Relaxed structures: Pm-3m PbTiO3(110) on P-3m1 BaMg2P2(0001)

4 cells of PbTiO3(110) on 5 of BaMg2P2(0001), with [001] along [1-100]; the film is strained by −2.1% and −4.1% in the plane and +2.5% along its normal. The learned potential PET-MAD placed the film on the substrate, for up to three pairs of terminations. DFT then relaxed up to 6 Å on each side of the interface, with the rest of the substrate held and the rest of the film rigid, and the same atoms of each slab alone.

The interface (15 Ba, 30 Mg, 84 O, 30 P, 28 Pb and 28 Ti atoms), relaxed in r2SCAN+rVV10:
215
Lattice="0 7.5345 0 -10.8751 -3.7672 0 0 0 56" pbc="T T F"
Mg -8.706 -2.51 6.801
Mg -6.531 1.257 6.801
Mg -2.181 1.257 6.801
Mg -4.356 5.025 6.801
Mg -0.006 5.025 6.801
P -6.529 -1.256 7.353
P -8.704 2.511 7.353
P -4.354 2.511 7.353
P -0.004 2.511 7.353
P -2.179 6.279 7.353
Ba -10.874 -3.764 9.534
Ba -8.699 0.003 9.534
Ba -4.349 0.003 9.534
Ba -6.524 3.77 9.534
Ba -2.174 3.77 9.534
P -8.7 -2.511 11.619
P -6.525 1.256 11.619
P -2.175 1.256 11.619
P -4.35 5.023 11.619
P 0 5.023 11.619
Mg -6.525 -1.256 12.378
Mg -8.7 2.511 12.378
Mg -4.35 2.511 12.378
Mg 0 2.511 12.378
Mg -2.175 6.279 12.378
Mg -8.7 -2.511 14.235
Mg -6.525 1.256 14.235
Mg -2.175 1.256 14.235
Mg -4.35 5.023 14.235
Mg 0 5.023 14.235
P -6.525 -1.256 14.994
P -8.7 2.511 14.994
P -4.35 2.511 14.994
P 0 2.511 14.994
P -2.175 6.279 14.994
Ba -8.7 0 17.096
Ba -4.35 0 17.096
Ba 0 0 17.096
Ba -6.525 3.767 17.096
Ba -2.175 3.767 17.096
P -8.7 -2.511 19.197
P -6.525 1.256 19.197
P -2.175 1.256 19.197
P -4.35 5.023 19.197
P 0 5.023 19.197
Mg -6.525 -1.256 19.956
Mg -8.7 2.511 19.956
Mg -4.35 2.511 19.956
Mg 0 2.511 19.956
Mg -2.175 6.279 19.956
Mg -8.7 -2.511 21.814
Mg -6.525 1.256 21.814
Mg -2.175 1.256 21.814
Mg -4.35 5.023 21.814
Mg 0 5.023 21.814
P -6.525 -1.256 22.572
P -8.7 2.511 22.572
P -4.35 2.511 22.572
P 0 2.511 22.572
P -2.175 6.279 22.572
Ba -8.648 0.04 24.659
Ba -4.368 -0.022 24.723
Ba -10.866 3.688 24.651
Ba -6.518 3.765 24.699
Ba -2.199 3.82 24.652
P -8.752 -2.534 26.58
P -2.103 1.233 26.671
P -4.479 5.066 26.802
P -6.464 1.229 26.92
P -0.008 5.055 26.962
Mg -10.75 -1.186 27.152
Mg -4.194 2.65 27.523
Mg -8.672 2.627 27.642
Mg -6.777 -1.383 27.681
Mg -2.305 6.093 27.668
Pb -1.575 1.27 29.328
O -3.617 2.432 29.359
O -7.969 2.841 29.467
O -7.3 -1.048 29.626
Pb -6.351 1.175 29.645
O -2.275 6.691 29.551
O -9.144 0.818 30.597
Pb -0.604 4.629 30.833
O -3.715 4.7 30.791
O -9.172 -2.789 30.933
Ti -8.67 -0.954 30.946
Pb -6.093 4.751 30.97
Ti -3.298 -0.971 31.137
Ti -8.878 2.912 31.057
Ti -3.548 2.8 31.169
O -3.32 0.873 31.342
O -4.971 -1.032 32.235
O -10.446 2.523 32.191
O -10.325 -0.769 32.327
O -4.955 2.811 32.342
O -7.64 -0.929 32.412
O -7.677 2.76 32.373
O -2.136 3.048 32.366
O -2.163 6.25 32.474
Ti -6.083 -0.949 33.736
O -0.866 0.887 33.666
Ti -0.662 2.788 33.667
O -6.331 4.677 33.715
Ti -0.661 6.544 33.75
Pb -8.836 0.868 33.819
Ti -6.178 2.776 33.816
Pb -8.818 -2.787 33.89
O -6.281 0.907 33.872
Pb -3.323 0.91 33.863
Pb -3.329 4.64 33.934
O -0.797 4.662 34.051
O -10.303 -1.059 35.203
O -7.606 -1.01 35.197
O -4.875 -1.003 35.199
O -2.198 2.735 35.203
O -7.602 2.824 35.209
O -4.913 2.814 35.227
O -10.28 2.855 35.176
O -2.154 6.598 35.218
O -8.932 -2.865 36.635
Ti -8.927 -0.982 36.634
Ti -3.49 -0.982 36.634
O -8.932 0.903 36.635
Pb -6.206 0.901 36.633
O -3.494 0.903 36.635
Pb -0.768 0.901 36.633
Ti -8.927 2.786 36.634
Ti -3.49 2.786 36.634
Pb -6.206 4.668 36.633
O -3.494 4.67 36.635
Pb -0.768 4.668 36.633
O -10.287 -0.977 38.058
O -7.568 -0.982 38.06
O -4.85 -0.977 38.058
O -10.287 2.79 38.058
O -7.568 2.786 38.06
O -4.85 2.79 38.058
O -2.13 2.786 38.06
O -2.13 6.553 38.06
Pb -8.924 -2.867 39.483
Ti -6.209 -0.982 39.483
Pb -8.924 0.901 39.483
O -6.213 0.903 39.484
Pb -3.487 0.901 39.483
O -0.775 0.903 39.484
Ti -6.209 2.786 39.483
Ti -0.771 2.786 39.483
O -6.213 4.67 39.484
Pb -3.487 4.668 39.483
O -0.775 4.67 39.484
Ti -0.771 6.553 39.483
O -10.286 -0.982 40.909
O -7.568 -0.977 40.907
O -4.849 -0.982 40.909
O -10.286 2.786 40.909
O -7.568 2.79 40.907
O -4.849 2.786 40.909
O -2.131 2.79 40.907
O -2.131 6.558 40.907
O -8.932 -2.865 42.333
Ti -8.927 -0.982 42.333
Ti -3.49 -0.982 42.333
O -8.932 0.903 42.333
Pb -6.206 0.901 42.332
O -3.494 0.903 42.333
Pb -0.768 0.901 42.332
Ti -8.927 2.786 42.333
Ti -3.49 2.786 42.333
Pb -6.206 4.668 42.332
O -3.494 4.67 42.333
Pb -0.768 4.668 42.332
O -10.287 -0.977 43.756
O -7.568 -0.982 43.758
O -4.85 -0.977 43.756
O -10.287 2.79 43.756
O -7.568 2.786 43.758
O -4.85 2.79 43.756
O -2.13 2.786 43.758
O -2.13 6.553 43.758
Pb -8.703 -2.863 45.078
Pb -8.703 0.905 45.078
Pb -3.266 0.905 45.078
Pb -3.266 4.672 45.078
O -6.269 0.905 45.18
O -0.831 0.905 45.18
O -6.269 4.672 45.18
O -0.831 4.672 45.18
Ti -6.023 -0.979 45.252
Ti -6.023 2.789 45.252
Ti -0.586 2.789 45.252
Ti -0.586 6.556 45.252
O -7.641 -0.98 46.526
O -7.641 2.788 46.526
O -2.204 2.788 46.526
O -2.204 6.555 46.526
O -10.349 -0.977 46.708
O -4.912 -0.977 46.708
O -10.349 2.79 46.708
O -4.912 2.79 46.708
Ti -8.594 -0.978 48.076
Ti -3.157 -0.978 48.076
Pb -6.022 0.905 48.119
Pb -0.585 0.905 48.119
Ti -8.594 2.79 48.076
Ti -3.157 2.79 48.076
Pb -6.022 4.673 48.119
Pb -0.585 4.673 48.119
O -9.096 -2.859 48.35
O -9.096 0.908 48.35
O -3.659 0.908 48.35
O -3.659 4.675 48.35
O -7.243 -0.977 49.189
O -7.243 2.79 49.189
O -1.806 2.79 49.189
O -1.806 6.557 49.189

The strained slab of Pm-3m PbTiO3(110) alone (84 O, 28 Pb and 28 Ti atoms), relaxed in r2SCAN+rVV10:
140
Lattice="0 7.5345 0 -10.8751 -3.7672 0 0 0 33.6" pbc="T T F"
Pb -5.915 0.904 6.742
O -1.958 2.678 7.471
O -1.965 6.665 7.464
O -7.117 -0.75 7.557
O -7.118 2.558 7.555
O -4.02 0.905 8.237
O -8.888 -2.864 8.325
O -9.156 0.903 8.335
Pb -0.57 0.902 8.415
O -3.651 4.67 8.387
Ti -8.547 -0.925 8.643
Ti -3.292 -0.911 8.605
Ti -8.547 2.731 8.643
Ti -3.291 2.717 8.607
Pb -0.682 4.669 8.598
Pb -5.999 4.67 8.743
O -10.38 -1.017 9.884
O -10.376 2.824 9.888
O -4.913 -1.055 10.033
O -4.912 2.862 10.034
O -2.238 2.596 10.092
O -2.235 6.745 10.088
O -7.674 -0.966 10.193
O -7.673 2.771 10.192
O -0.906 4.67 11.246
Ti -6.053 -0.958 11.429
Ti -6.053 2.763 11.429
Ti -0.623 2.77 11.382
Ti -0.622 6.569 11.382
O -6.338 4.67 11.482
Pb -8.739 -2.866 11.58
Pb -8.743 0.902 11.616
O -6.282 0.902 11.598
Pb -3.329 0.901 11.567
O -0.817 0.902 11.553
Pb -3.339 4.668 11.593
O -7.614 -0.989 12.937
O -4.872 -1.019 12.924
O -10.315 -0.917 12.857
O -10.315 2.722 12.858
O -7.615 2.795 12.936
O -4.871 2.823 12.924
O -2.154 2.828 12.893
O -2.155 6.513 12.892
O -8.927 -2.866 14.328
Ti -8.923 -0.983 14.328
Ti -3.486 -0.983 14.328
O -8.927 0.901 14.328
Pb -6.201 0.899 14.327
O -3.49 0.901 14.328
Pb -0.764 0.899 14.327
Ti -8.923 2.784 14.328
Ti -3.486 2.784 14.328
Pb -6.201 4.667 14.327
O -3.49 4.669 14.328
Pb -0.764 4.667 14.327
O -10.283 -0.978 15.752
O -7.563 -0.983 15.753
O -4.845 -0.978 15.752
O -10.283 2.789 15.752
O -7.563 2.784 15.753
O -4.845 2.789 15.752
O -2.126 2.785 15.753
O -2.126 6.552 15.753
Pb -8.92 -2.868 17.176
Ti -6.204 -0.983 17.177
Pb -8.92 0.899 17.176
O -6.208 0.901 17.177
Pb -3.482 0.899 17.176
O -0.771 0.901 17.177
Ti -6.204 2.784 17.177
Ti -0.767 2.784 17.177
O -6.208 4.669 17.177
Pb -3.482 4.667 17.176
O -0.771 4.669 17.177
Ti -0.767 6.552 17.177
O -10.282 -0.983 18.602
O -7.564 -0.978 18.601
O -4.844 -0.983 18.602
O -10.282 2.784 18.602
O -7.564 2.789 18.601
O -4.844 2.784 18.602
O -2.126 2.789 18.601
O -2.126 6.556 18.601
O -8.927 -2.866 20.026
Ti -8.923 -0.983 20.026
Ti -3.486 -0.983 20.026
O -8.927 0.901 20.026
Pb -6.201 0.899 20.025
O -3.49 0.901 20.026
Pb -0.764 0.899 20.025
Ti -8.923 2.784 20.026
Ti -3.486 2.784 20.026
Pb -6.201 4.667 20.025
O -3.49 4.669 20.026
Pb -0.764 4.667 20.025
O -10.283 -0.978 21.45
O -4.845 -0.978 21.45
O -10.283 2.789 21.45
O -4.845 2.789 21.45
O -7.563 -0.983 21.451
O -7.563 2.784 21.451
O -2.126 2.785 21.451
O -2.126 6.552 21.451
Pb -8.699 -2.864 22.771
Pb -8.699 0.903 22.771
Pb -3.261 0.903 22.771
Pb -3.261 4.671 22.771
Ti -6.019 -0.98 22.945
O -6.264 0.904 22.873
O -0.827 0.904 22.873
Ti -6.019 2.787 22.945
Ti -0.581 2.787 22.945
O -6.264 4.671 22.873
O -0.827 4.671 22.873
Ti -0.581 6.555 22.945
O -7.637 -0.981 24.22
O -7.637 2.786 24.22
O -2.199 2.787 24.22
O -2.199 6.554 24.22
O -10.345 -0.978 24.401
O -4.907 -0.978 24.401
O -10.345 2.789 24.401
O -4.907 2.789 24.401
Ti -8.59 -0.979 25.769
Ti -3.152 -0.979 25.769
Pb -6.018 0.904 25.812
Pb -0.58 0.904 25.812
Ti -8.59 2.788 25.769
Ti -3.152 2.788 25.769
Pb -6.018 4.671 25.812
Pb -0.58 4.671 25.812
O -9.092 -2.861 26.043
O -9.092 0.907 26.043
O -3.654 0.907 26.043
O -3.654 4.674 26.043
O -7.239 -0.979 26.883
O -7.239 2.789 26.883
O -1.801 2.789 26.883
O -1.801 6.556 26.883
